Relaxed structures from a DFT study of Mo(PF3)2 adsorbed on Si-terminated Mo3Si(110)

They can include metastable forms and reference structures, such as a clean host or a free molecule. Learned potentials proposed many of the starting structures, and made any amorphous part.

A slab (F6Mo49P2Si24), relaxed in rev-vdW-DF2 with the first 32 atoms held:
81
Lattice="11.9807 0 0 -3.9936 11.2955 0 0 0 25" pbc="T T F"
Si 5.99 0 6
Si 9.984 1.412 6
Si 1.997 2.824 6
Si 5.99 4.236 6
Si -1.997 5.648 6
Si 1.997 7.06 6
Si 5.99 8.472 6
Si -1.997 9.884 6
Mo 0.499 0.706 6.865
Mo 3.494 0.706 6.865
Mo -0.499 3.53 6.865
Mo 8.486 3.53 6.865
Mo 4.493 6.354 6.865
Mo 7.488 6.354 6.865
Mo 0.499 9.178 6.865
Mo 3.494 9.178 6.865
Mo 7.987 0.706 7.729
Mo 5.99 2.118 7.729
Mo 3.994 3.53 7.729
Mo 1.997 4.942 7.729
Mo 0 6.354 7.729
Mo -1.997 7.766 7.729
Mo 7.987 9.178 7.729
Mo 5.99 10.589 7.729
Mo 1.498 2.118 8.594
Mo 10.483 2.118 8.594
Mo 6.489 4.942 8.594
Mo 9.485 4.942 8.594
Mo 2.496 7.766 8.594
Mo 5.491 7.766 8.594
Mo -1.498 10.589 8.594
Mo 1.498 10.589 8.594
Si 0.006 0 9.425
Si 3.975 1.396 9.44
Si 7.984 2.827 9.428
Si -0.011 4.221 9.444
Si 4.007 5.646 9.442
Si 7.984 7.038 9.44
Si -0.011 8.483 9.441
Si 3.991 9.88 9.444
Mo 9.426 0.621 10.347
Mo 6.533 0.796 10.321
Mo 5.423 3.441 10.309
Mo 1.469 6.322 10.258
Mo -2.558 9.073 10.319
Mo 6.562 9.248 10.322
Mo 2.515 3.611 10.36
Mo -1.429 6.391 10.372
Mo -0.014 2.075 11.132
Mo 9.942 3.499 11.104
Mo 1.98 0.672 11.154
Mo 7.975 4.921 11.159
Mo 5.995 6.356 11.161
Mo 4.005 7.775 11.156
Mo 2.003 9.195 11.157
Mo -0.001 10.584 11.161
Mo 4.394 2.067 12.103
Mo 7.514 2.195 12.104
Mo 0.482 4.907 12.07
Mo 3.511 5.016 12.078
Mo 8.479 7.653 12.121
Mo -0.435 7.821 12.085
Mo 4.442 10.52 12.101
Mo 7.544 10.629 12.113
Si 6.021 0.085 12.693
Si 9.966 1.346 12.749
Si 5.903 4.178 12.671
Si 1.958 7.015 12.687
Si 6.054 8.524 12.693
Si -2.034 9.791 12.695
Si 1.946 2.833 12.78
Si -1.921 5.575 12.812
Mo -0.609 3.31 13.683
F 8.032 2.957 14.722
P 9.554 3.256 15.177
P 0.576 4.212 15.504
F 2.116 4.59 15.493
F 9.19 4.498 16.09
F 0.066 5.574 16.131
F 9.593 2.173 16.334
F 0.607 3.369 16.85

A slab (F6Mo49P2Si24), relaxed in rev-vdW-DF2 with the first 32 atoms held:
81
Lattice="11.9807 0 0 -3.9936 11.2955 0 0 0 25" pbc="T T F"
Si 5.99 0 6
Si 9.984 1.412 6
Si 1.997 2.824 6
Si 5.99 4.236 6
Si -1.997 5.648 6
Si 1.997 7.06 6
Si 5.99 8.472 6
Si -1.997 9.884 6
Mo 0.499 0.706 6.865
Mo 3.494 0.706 6.865
Mo -0.499 3.53 6.865
Mo 8.486 3.53 6.865
Mo 4.493 6.354 6.865
Mo 7.488 6.354 6.865
Mo 0.499 9.178 6.865
Mo 3.494 9.178 6.865
Mo 7.987 0.706 7.729
Mo 5.99 2.118 7.729
Mo 3.994 3.53 7.729
Mo 1.997 4.942 7.729
Mo 0 6.354 7.729
Mo -1.997 7.766 7.729
Mo 7.987 9.178 7.729
Mo 5.99 10.589 7.729
Mo 1.498 2.118 8.594
Mo 10.483 2.118 8.594
Mo 6.489 4.942 8.594
Mo 9.485 4.942 8.594
Mo 2.496 7.766 8.594
Mo 5.491 7.766 8.594
Mo -1.498 10.589 8.594
Mo 1.498 10.589 8.594
Si 0.02 0.01 9.44
Si 3.989 1.414 9.428
Si 7.989 2.827 9.444
Si 0.006 4.224 9.442
Si 4.003 5.67 9.44
Si 7.973 7.066 9.441
Si 0.01 8.487 9.444
Si 3.995 9.878 9.425
Mo 9.442 0.614 10.322
Mo 6.55 0.79 10.347
Mo 5.421 3.459 10.321
Mo 2.557 3.624 10.309
Mo -1.478 6.391 10.258
Mo 6.567 9.271 10.319
Mo 1.428 6.309 10.36
Mo -2.509 9.101 10.372
Mo 2.032 9.205 11.131
Mo 0.015 10.64 11.104
Mo 2.012 0.724 11.159
Mo -0.001 2.112 11.161
Mo 9.979 3.516 11.156
Mo 7.973 4.93 11.157
Mo 5.995 6.356 11.161
Mo 4.02 7.793 11.154
Mo 4.429 2.068 12.104
Mo 7.537 2.189 12.101
Mo 0.435 4.902 12.078
Mo 3.51 5.052 12.103
Mo 8.456 7.687 12.085
Mo -0.472 7.794 12.069
Mo 4.475 10.523 12.113
Mo 7.592 10.634 12.121
Si 6.046 0.039 12.749
Si 9.956 1.335 12.692
Si 2.022 2.926 12.672
Si 5.92 4.179 12.693
Si -1.968 5.699 12.687
Si 6.065 8.537 12.695
Si 1.971 7.105 12.78
Si -1.903 9.836 12.812
Mo 0.67 9.354 13.682
F 3.884 1.326 14.719
P 0.115 11.087 15.175
F 0.374 6.359 15.494
P 0.214 7.936 15.504
F -1.241 7.961 16.129
F -1.178 11.017 16.088
F 5.142 0.116 16.333
F 1.017 8.19 16.85

A slab (F6Mo49P2Si24), relaxed in rev-vdW-DF2 with the first 32 atoms held:
81
Lattice="11.9807 0 0 -3.9936 11.2955 0 0 0 25" pbc="T T F"
Si 5.99 0 6
Si 9.984 1.412 6
Si 1.997 2.824 6
Si 5.99 4.236 6
Si -1.997 5.648 6
Si 1.997 7.06 6
Si 5.99 8.472 6
Si -1.997 9.884 6
Mo 0.499 0.706 6.865
Mo 3.494 0.706 6.865
Mo -0.499 3.53 6.865
Mo 8.486 3.53 6.865
Mo 4.493 6.354 6.865
Mo 7.488 6.354 6.865
Mo 0.499 9.178 6.865
Mo 3.494 9.178 6.865
Mo 7.987 0.706 7.729
Mo 5.99 2.118 7.729
Mo 3.994 3.53 7.729
Mo 1.997 4.942 7.729
Mo 0 6.354 7.729
Mo -1.997 7.766 7.729
Mo 7.987 9.178 7.729
Mo 5.99 10.589 7.729
Mo 1.498 2.118 8.594
Mo 10.483 2.118 8.594
Mo 6.489 4.942 8.594
Mo 9.485 4.942 8.594
Mo 2.496 7.766 8.594
Mo 5.491 7.766 8.594
Mo -1.498 10.589 8.594
Mo 1.498 10.589 8.594
Si 11.975 0.012 9.442
Si 3.991 1.409 9.444
Si 7.992 2.822 9.428
Si -0.02 4.226 9.44
Si 3.992 5.654 9.425
Si 7.977 7.044 9.444
Si 0.015 8.465 9.441
Si 3.984 9.861 9.44
Mo 9.424 0.612 10.309
Mo 6.56 0.777 10.321
Mo 5.431 3.446 10.347
Mo 2.538 3.622 10.322
Mo 1.42 6.26 10.319
Mo -2.516 9.14 10.258
Mo -1.485 6.431 10.371
Mo 6.559 9.222 10.36
Mo 7.972 4.892 11.104
Mo 5.955 6.326 11.132
Mo 2.002 0.72 11.156
Mo 0.001 2.123 11.161
Mo 9.969 3.512 11.159
Mo 3.967 7.738 11.154
Mo 1.992 9.175 11.161
Mo 0.014 10.601 11.157
Mo 4.444 2.047 12.101
Mo 7.552 2.168 12.104
Mo 0.395 4.897 12.121
Mo 3.513 5.008 12.113
Mo 8.46 7.738 12.069
Mo -0.469 7.844 12.085
Mo 4.478 10.48 12.103
Mo 7.552 10.629 12.078
Si 6.06 0.057 12.693
Si 9.959 1.31 12.672
Si 2.025 2.901 12.693
Si 5.935 4.197 12.749
Si 1.922 6.994 12.695
Si -2.026 9.832 12.687
Si 9.89 5.695 12.812
Si 6.017 8.427 12.78
Mo 7.319 6.177 13.683
F 8.099 2.912 14.722
P 7.873 4.445 15.177
P 7.785 7.595 15.502
F 7.621 9.172 15.494
F 9.165 4.517 16.09
F 9.246 7.574 16.114
F 6.839 4.121 16.334
F 6.995 7.339 16.855
